Relaxed structures from a DFT study of CH2CHCH2 adsorbed on Si-terminated NiSi2(111)

They can include metastable forms and reference structures, such as a clean host or a free molecule. Learned potentials proposed many of the starting structures, and made any amorphous part.

A slab (C3H5Ni36Si72), relaxed in rev-vdW-DF2 with the first 54 atoms held:
116
Lattice="11.5344 0 0 -5.7672 9.9891 0 0 0 27.5" pbc="T T F"
Si 0 2.22 6
Si 3.845 2.22 6
Si 7.69 2.22 6
Si -1.922 5.55 6
Si 1.922 5.55 6
Si 5.767 5.55 6
Si -3.845 8.879 6
Si 0 8.879 6
Si 3.845 8.879 6
Ni 1.922 1.11 6.785
Ni 5.767 1.11 6.785
Ni 9.612 1.11 6.785
Ni 0 4.44 6.785
Ni 3.845 4.44 6.785
Ni 7.69 4.44 6.785
Ni -1.922 7.769 6.785
Ni 1.922 7.769 6.785
Ni 5.767 7.769 6.785
Si 0 0 7.57
Si 3.845 0 7.57
Si 7.69 0 7.57
Si -1.922 3.33 7.57
Si 1.922 3.33 7.57
Si 5.767 3.33 7.57
Si -3.845 6.659 7.57
Si 0 6.659 7.57
Si 3.845 6.659 7.57
Si 1.922 1.11 9.139
Si 5.767 1.11 9.139
Si 9.612 1.11 9.139
Si 0 4.44 9.139
Si 3.845 4.44 9.139
Si 7.69 4.44 9.139
Si -1.922 7.769 9.139
Si 1.922 7.769 9.139
Si 5.767 7.769 9.139
Ni 0 0 9.924
Ni 3.845 0 9.924
Ni 7.69 0 9.924
Ni -1.922 3.33 9.924
Ni 1.922 3.33 9.924
Ni 5.767 3.33 9.924
Ni -3.845 6.659 9.924
Ni 0 6.659 9.924
Ni 3.845 6.659 9.924
Si 0 2.22 10.709
Si 3.845 2.22 10.709
Si 7.69 2.22 10.709
Si -1.922 5.55 10.709
Si 1.922 5.55 10.709
Si 5.767 5.55 10.709
Si -3.845 8.879 10.709
Si 0 8.879 10.709
Si 3.845 8.879 10.709
Si -1.873 3.296 12.275
Si 1.954 3.309 12.283
Si 5.782 3.294 12.273
Si -3.813 6.664 12.264
Si 0.042 6.661 12.268
Si 3.865 6.661 12.266
Si -5.731 9.971 12.283
Si -1.893 9.968 12.283
Si 1.954 9.955 12.286
Ni 1.956 5.547 13.045
Ni -1.856 5.554 13.038
Ni 5.766 5.551 13.032
Ni 0.038 2.196 13.069
Ni 3.876 2.193 13.07
Ni 7.724 2.169 13.065
Ni -3.81 8.852 13.07
Ni 0.028 8.861 13.092
Ni 3.888 8.861 13.091
Si 7.722 4.436 13.549
Si 0.054 4.418 13.828
Si 3.863 4.418 13.828
Si 1.959 1.076 13.876
Si 5.792 1.083 13.889
Si 9.664 1.084 13.887
Si 5.811 7.75 13.892
Si -1.89 7.752 13.894
Si 1.96 7.754 13.872
Si -1.86 5.502 15.423
Si 1.979 5.518 15.423
Si 5.822 5.499 15.419
Si 7.747 2.102 15.48
Si 0.069 2.171 15.481
Si 3.888 2.171 15.48
Si -3.788 8.836 15.478
Si 0.027 8.831 15.486
Si 3.931 8.831 15.486
Ni 7.749 4.327 15.708
Ni 0.072 4.4 16.117
Ni 3.889 4.399 16.116
Ni 1.979 1.059 16.183
Ni 5.803 1.065 16.212
Ni 9.691 1.065 16.211
Ni -1.905 7.684 16.222
Ni 1.981 7.738 16.179
Ni 5.866 7.683 16.22
Si 1.979 3.303 16.896
Si 5.914 3.379 16.869
Si 9.582 3.379 16.869
Si 0.056 6.601 16.889
Si 3.904 6.6 16.888
Si -5.697 9.922 16.936
Si -1.882 9.925 16.935
Si 1.978 9.956 16.932
Si 7.747 6.348 16.967
C 7.744 5.062 18.514
C 6.458 4.19 18.557
C 9.03 4.189 18.557
H -1.639 4.801 18.86
H 5.592 4.802 18.858
H 6.576 3.407 19.328
H 8.911 3.406 19.328
H 7.744 5.679 19.434

A slab (C3H5Ni36Si72), relaxed in rev-vdW-DF2 with the first 54 atoms held:
116
Lattice="11.5344 0 0 -5.7672 9.9891 0 0 0 27.5" pbc="T T F"
Si 0 2.22 6
Si 3.845 2.22 6
Si 7.69 2.22 6
Si -1.922 5.55 6
Si 1.922 5.55 6
Si 5.767 5.55 6
Si -3.845 8.879 6
Si 0 8.879 6
Si 3.845 8.879 6
Ni 1.922 1.11 6.785
Ni 5.767 1.11 6.785
Ni 9.612 1.11 6.785
Ni 0 4.44 6.785
Ni 3.845 4.44 6.785
Ni 7.69 4.44 6.785
Ni -1.922 7.769 6.785
Ni 1.922 7.769 6.785
Ni 5.767 7.769 6.785
Si 0 0 7.57
Si 3.845 0 7.57
Si 7.69 0 7.57
Si -1.922 3.33 7.57
Si 1.922 3.33 7.57
Si 5.767 3.33 7.57
Si -3.845 6.659 7.57
Si 0 6.659 7.57
Si 3.845 6.659 7.57
Si 1.922 1.11 9.139
Si 5.767 1.11 9.139
Si 9.612 1.11 9.139
Si 0 4.44 9.139
Si 3.845 4.44 9.139
Si 7.69 4.44 9.139
Si -1.922 7.769 9.139
Si 1.922 7.769 9.139
Si 5.767 7.769 9.139
Ni 0 0 9.924
Ni 3.845 0 9.924
Ni 7.69 0 9.924
Ni -1.922 3.33 9.924
Ni 1.922 3.33 9.924
Ni 5.767 3.33 9.924
Ni -3.845 6.659 9.924
Ni 0 6.659 9.924
Ni 3.845 6.659 9.924
Si 0 2.22 10.709
Si 3.845 2.22 10.709
Si 7.69 2.22 10.709
Si -1.922 5.55 10.709
Si 1.922 5.55 10.709
Si 5.767 5.55 10.709
Si -3.845 8.879 10.709
Si 0 8.879 10.709
Si 3.845 8.879 10.709
Si -1.888 3.311 12.279
Si 1.963 3.301 12.268
Si 5.807 3.315 12.272
Si -3.809 6.641 12.279
Si 0.027 6.637 12.273
Si 3.88 6.634 12.277
Si -5.737 9.968 12.275
Si -1.894 9.982 12.268
Si 1.952 9.975 12.277
Ni 1.956 5.509 13.044
Ni 0.017 8.867 13.042
Ni 0.045 2.194 13.058
Ni 3.894 2.207 13.084
Ni 7.724 2.2 13.062
Ni -1.886 5.529 13.07
Ni 5.804 5.528 13.061
Ni -3.808 8.869 13.057
Ni 3.879 8.858 13.066
Si 9.652 1.092 13.843
Si 1.945 7.74 13.77
Si 5.809 7.747 13.84
Si 1.97 1.094 13.861
Si 5.817 1.084 13.88
Si 0.038 4.41 13.853
Si 3.886 4.429 13.88
Si 7.722 4.414 13.864
Si -1.891 7.751 13.853
Si 0.062 2.177 15.439
Si 1.973 5.499 15.432
Si -3.794 8.86 15.439
Si 0.036 8.853 15.431
Si 3.931 2.208 15.469
Si 7.75 2.2 15.462
Si -1.859 5.522 15.457
Si 5.837 5.514 15.461
Si 3.897 8.844 15.465
Ni 1.939 7.715 16.014
Ni 9.673 1.079 16.133
Ni 5.829 7.74 16.13
Ni 2.001 1.092 16.168
Ni 5.849 1.075 16.193
Ni 0.056 4.389 16.163
Ni 3.912 4.435 16.196
Ni 7.76 4.414 16.17
Ni -1.882 7.747 16.162
Si -1.865 3.278 16.892
Si 1.992 3.313 16.882
Si 5.832 3.304 16.934
Si -3.805 6.639 16.889
Si 0.057 6.63 16.869
Si 3.852 6.705 16.936
Si 2.018 9.877 16.935
Si -5.711 9.958 16.892
Si -1.848 9.963 16.882
C 3.526 7.169 18.931
C 2.252 9.368 18.931
H 2.611 6.601 19.146
C 3.438 8.587 19.089
H 1.303 8.858 19.146
H 4.381 9.134 19.19
H 8.069 0.378 19.386
H 4.417 6.716 19.387

A slab (C3H5Ni36Si72), relaxed in rev-vdW-DF2 with the first 54 atoms held:
116
Lattice="11.5344 0 0 -5.7672 9.9891 0 0 0 27.5" pbc="T T F"
Si 0 2.22 6
Si 3.845 2.22 6
Si 7.69 2.22 6
Si -1.922 5.55 6
Si 1.922 5.55 6
Si 5.767 5.55 6
Si -3.845 8.879 6
Si 0 8.879 6
Si 3.845 8.879 6
Ni 1.922 1.11 6.785
Ni 5.767 1.11 6.785
Ni 9.612 1.11 6.785
Ni 0 4.44 6.785
Ni 3.845 4.44 6.785
Ni 7.69 4.44 6.785
Ni -1.922 7.769 6.785
Ni 1.922 7.769 6.785
Ni 5.767 7.769 6.785
Si 0 0 7.57
Si 3.845 0 7.57
Si 7.69 0 7.57
Si -1.922 3.33 7.57
Si 1.922 3.33 7.57
Si 5.767 3.33 7.57
Si -3.845 6.659 7.57
Si 0 6.659 7.57
Si 3.845 6.659 7.57
Si 1.922 1.11 9.139
Si 5.767 1.11 9.139
Si 9.612 1.11 9.139
Si 0 4.44 9.139
Si 3.845 4.44 9.139
Si 7.69 4.44 9.139
Si -1.922 7.769 9.139
Si 1.922 7.769 9.139
Si 5.767 7.769 9.139
Ni 0 0 9.924
Ni 3.845 0 9.924
Ni 7.69 0 9.924
Ni -1.922 3.33 9.924
Ni 1.922 3.33 9.924
Ni 5.767 3.33 9.924
Ni -3.845 6.659 9.924
Ni 0 6.659 9.924
Ni 3.845 6.659 9.924
Si 0 2.22 10.709
Si 3.845 2.22 10.709
Si 7.69 2.22 10.709
Si -1.922 5.55 10.709
Si 1.922 5.55 10.709
Si 5.767 5.55 10.709
Si -3.845 8.879 10.709
Si 0 8.879 10.709
Si 3.845 8.879 10.709
Si -1.889 3.306 12.284
Si 1.951 3.31 12.286
Si 5.796 3.301 12.276
Si -3.802 6.649 12.274
Si 3.864 6.647 12.276
Si 0.032 6.651 12.273
Si -5.739 9.977 12.284
Si -1.878 9.967 12.273
Si 1.929 9.958 12.279
Ni 7.707 2.179 13.046
Ni -1.875 5.546 13.034
Ni 5.797 5.531 13.042
Ni -3.789 8.867 13.035
Ni 3.853 8.862 13.045
Ni 0.035 2.203 13.065
Ni 3.887 2.188 13.055
Ni 1.949 5.544 13.055
Ni 0.018 8.848 13.127
Si 3.866 4.413 13.795
Si 7.741 4.414 13.759
Si 5.804 7.771 13.76
Si 1.965 1.083 13.868
Si 5.798 1.086 13.91
Si 9.639 1.087 13.857
Si 0.031 4.431 13.866
Si -1.91 7.735 13.944
Si 1.956 7.746 13.911
Si -1.855 5.526 15.446
Si 5.828 5.522 15.406
Si -3.778 8.856 15.45
Si 0.051 2.186 15.456
Si 3.899 2.184 15.469
Si 7.729 2.169 15.455
Si 1.971 5.521 15.467
Si 0.023 8.832 15.529
Si 3.874 8.847 15.457
Ni 7.795 4.386 15.99
Ni 5.827 7.795 15.99
Ni 3.893 4.406 16.051
Ni 1.979 1.088 16.169
Ni 5.808 1.089 16.233
Ni 9.655 1.073 16.158
Ni 0.063 4.405 16.168
Ni 1.977 7.72 16.233
Ni -1.932 7.7 16.287
Si -1.885 3.309 16.872
Si 2.011 3.323 16.902
Si 5.853 3.42 16.936
Si 0.037 6.607 16.937
Si 4.017 6.597 16.936
Si -5.715 9.943 16.878
Si -1.897 9.957 16.936
Si 1.978 9.96 16.922
Si 7.42 6.442 17.112
C 6.136 4.217 18.68
C 6.241 5.766 18.66
C 4.849 6.452 18.68
H 7.071 3.774 19.062
H 4.936 7.485 19.057
H 5.32 3.908 19.358
H 4.173 5.905 19.363
H 6.783 6.078 19.57

A slab (C3H5Ni36Si72), relaxed in rev-vdW-DF2 with the first 54 atoms held:
116
Lattice="11.5344 0 0 -5.7672 9.9891 0 0 0 27.5" pbc="T T F"
Si 0 2.22 6
Si 3.845 2.22 6
Si 7.69 2.22 6
Si -1.922 5.55 6
Si 1.922 5.55 6
Si 5.767 5.55 6
Si -3.845 8.879 6
Si 0 8.879 6
Si 3.845 8.879 6
Ni 1.922 1.11 6.785
Ni 5.767 1.11 6.785
Ni 9.612 1.11 6.785
Ni 0 4.44 6.785
Ni 3.845 4.44 6.785
Ni 7.69 4.44 6.785
Ni -1.922 7.769 6.785
Ni 1.922 7.769 6.785
Ni 5.767 7.769 6.785
Si 0 0 7.57
Si 3.845 0 7.57
Si 7.69 0 7.57
Si -1.922 3.33 7.57
Si 1.922 3.33 7.57
Si 5.767 3.33 7.57
Si -3.845 6.659 7.57
Si 0 6.659 7.57
Si 3.845 6.659 7.57
Si 1.922 1.11 9.139
Si 5.767 1.11 9.139
Si 9.612 1.11 9.139
Si 0 4.44 9.139
Si 3.845 4.44 9.139
Si 7.69 4.44 9.139
Si -1.922 7.769 9.139
Si 1.922 7.769 9.139
Si 5.767 7.769 9.139
Ni 0 0 9.924
Ni 3.845 0 9.924
Ni 7.69 0 9.924
Ni -1.922 3.33 9.924
Ni 1.922 3.33 9.924
Ni 5.767 3.33 9.924
Ni -3.845 6.659 9.924
Ni 0 6.659 9.924
Ni 3.845 6.659 9.924
Si 0 2.22 10.709
Si 3.845 2.22 10.709
Si 7.69 2.22 10.709
Si -1.922 5.55 10.709
Si 1.922 5.55 10.709
Si 5.767 5.55 10.709
Si -3.845 8.879 10.709
Si 0 8.879 10.709
Si 3.845 8.879 10.709
Si -1.887 3.31 12.27
Si 1.954 3.322 12.28
Si 5.795 3.311 12.27
Si -3.814 6.641 12.269
Si 0.034 6.645 12.281
Si 3.873 6.645 12.28
Si -5.737 9.966 12.271
Si -1.887 9.966 12.271
Si 1.955 9.962 12.28
Ni 7.723 2.2 13.041
Ni 0.039 2.192 13.053
Ni 3.873 2.193 13.054
Ni -1.892 5.531 13.052
Ni 1.957 5.548 13.094
Ni 5.802 5.531 13.054
Ni -3.81 8.859 13.055
Ni 0.033 8.858 13.077
Ni 3.883 8.858 13.077
Si 5.803 1.092 13.848
Si 9.649 1.092 13.846
Si 0.033 4.415 13.824
Si 3.884 4.415 13.827
Si 7.725 4.414 13.834
Si -1.889 7.745 13.844
Si 5.808 7.745 13.844
Si 1.959 1.081 13.855
Si 1.961 7.765 13.891
Si 0.072 2.178 15.434
Si 3.883 2.179 15.436
Si 7.744 2.198 15.404
Si -1.891 5.497 15.436
Si 5.845 5.497 15.437
Si -3.79 8.836 15.434
Si 1.978 5.543 15.49
Si 0.045 8.844 15.471
Si 3.91 8.842 15.47
Ni 0.052 4.394 16.104
Ni 3.904 4.395 16.107
Ni -1.875 7.717 16.141
Ni 5.832 7.716 16.14
Ni 1.978 1.059 16.166
Ni 5.81 1.086 16.154
Ni 9.68 1.085 16.152
Ni 7.744 4.384 16.151
Ni 1.977 7.793 16.219
Si 7.744 0.046 16.846
Si -1.853 3.304 16.875
Si 1.976 3.294 16.91
Si 5.806 3.304 16.878
Si -3.79 6.615 16.9
Si 0.031 6.589 16.889
Si 3.924 6.589 16.892
Si -5.707 9.935 16.899
Si -1.873 9.935 16.901
C 1.973 7.565 18.389
C 0.662 6.832 18.669
C 3.291 6.846 18.669
H 1.967 8.557 18.858
H 0.805 5.867 19.182
H 3.159 5.89 19.203
H 3.995 7.477 19.235
H -0.042 7.447 19.25

A slab (C3H5Ni36Si72), relaxed in rev-vdW-DF2 with the first 54 atoms held:
116
Lattice="11.5344 0 0 -5.7672 9.9891 0 0 0 27.5" pbc="T T F"
Si 0 2.22 6
Si 3.845 2.22 6
Si 7.69 2.22 6
Si -1.922 5.55 6
Si 1.922 5.55 6
Si 5.767 5.55 6
Si -3.845 8.879 6
Si 0 8.879 6
Si 3.845 8.879 6
Ni 1.922 1.11 6.785
Ni 5.767 1.11 6.785
Ni 9.612 1.11 6.785
Ni 0 4.44 6.785
Ni 3.845 4.44 6.785
Ni 7.69 4.44 6.785
Ni -1.922 7.769 6.785
Ni 1.922 7.769 6.785
Ni 5.767 7.769 6.785
Si 0 0 7.57
Si 3.845 0 7.57
Si 7.69 0 7.57
Si -1.922 3.33 7.57
Si 1.922 3.33 7.57
Si 5.767 3.33 7.57
Si -3.845 6.659 7.57
Si 0 6.659 7.57
Si 3.845 6.659 7.57
Si 1.922 1.11 9.139
Si 5.767 1.11 9.139
Si 9.612 1.11 9.139
Si 0 4.44 9.139
Si 3.845 4.44 9.139
Si 7.69 4.44 9.139
Si -1.922 7.769 9.139
Si 1.922 7.769 9.139
Si 5.767 7.769 9.139
Ni 0 0 9.924
Ni 3.845 0 9.924
Ni 7.69 0 9.924
Ni -1.922 3.33 9.924
Ni 1.922 3.33 9.924
Ni 5.767 3.33 9.924
Ni -3.845 6.659 9.924
Ni 0 6.659 9.924
Ni 3.845 6.659 9.924
Si 0 2.22 10.709
Si 3.845 2.22 10.709
Si 7.69 2.22 10.709
Si -1.922 5.55 10.709
Si 1.922 5.55 10.709
Si 5.767 5.55 10.709
Si -3.845 8.879 10.709
Si 0 8.879 10.709
Si 3.845 8.879 10.709
Si -1.889 3.308 12.273
Si 1.957 3.309 12.275
Si 5.8 3.309 12.278
Si -3.813 6.64 12.275
Si 0.034 6.64 12.264
Si 3.88 6.64 12.274
Si -5.734 9.971 12.277
Si -1.89 9.972 12.273
Si 1.953 9.967 12.272
Ni 0.036 2.203 13.065
Ni 3.882 2.199 13.068
Ni 7.725 2.193 13.06
Ni -1.879 5.532 13.052
Ni 1.954 5.532 13.056
Ni 5.802 5.528 13.068
Ni 0.031 8.85 13.062
Ni -3.805 8.857 13.059
Ni 3.875 8.858 13.06
Si 5.805 1.083 13.841
Si 3.878 4.419 13.838
Si 7.732 4.416 13.821
Si 1.96 1.084 13.857
Si 9.652 1.086 13.852
Si 0.039 4.421 13.854
Si -1.889 7.743 13.863
Si 1.958 7.747 13.854
Si 5.805 7.751 13.85
Si -1.864 5.518 15.431
Si 1.978 5.52 15.435
Si -3.786 8.848 15.446
Si 0.045 8.847 15.44
Si 3.892 8.844 15.442
Si 0.054 2.194 15.45
Si 3.895 2.186 15.47
Si 7.748 2.181 15.455
Si 5.823 5.519 15.471
Ni 5.82 1.067 16.128
Ni 3.891 4.414 16.123
Ni 7.76 4.407 16.094
Ni 1.97 1.076 16.164
Ni 9.672 1.072 16.16
Ni 0.058 4.413 16.164
Ni -1.874 7.731 16.177
Ni 1.969 7.738 16.163
Ni 5.821 7.747 16.153
Si -1.877 3.304 16.886
Si 1.989 3.307 16.895
Si 5.835 3.3 16.916
Si -3.807 6.596 16.907
Si 0.051 6.628 16.867
Si 3.899 6.622 16.89
Si -5.713 9.954 16.873
Si -1.861 9.962 16.902
Si 1.964 9.964 16.889
C 5.91 3.35 18.853
H 6.845 2.834 19.125
H 5.054 2.742 19.19
C 5.854 4.74 19.358
H 4.859 5.198 19.4
H 7.935 5.068 19.678
C 6.927 5.489 19.678
H 6.816 6.515 20.03
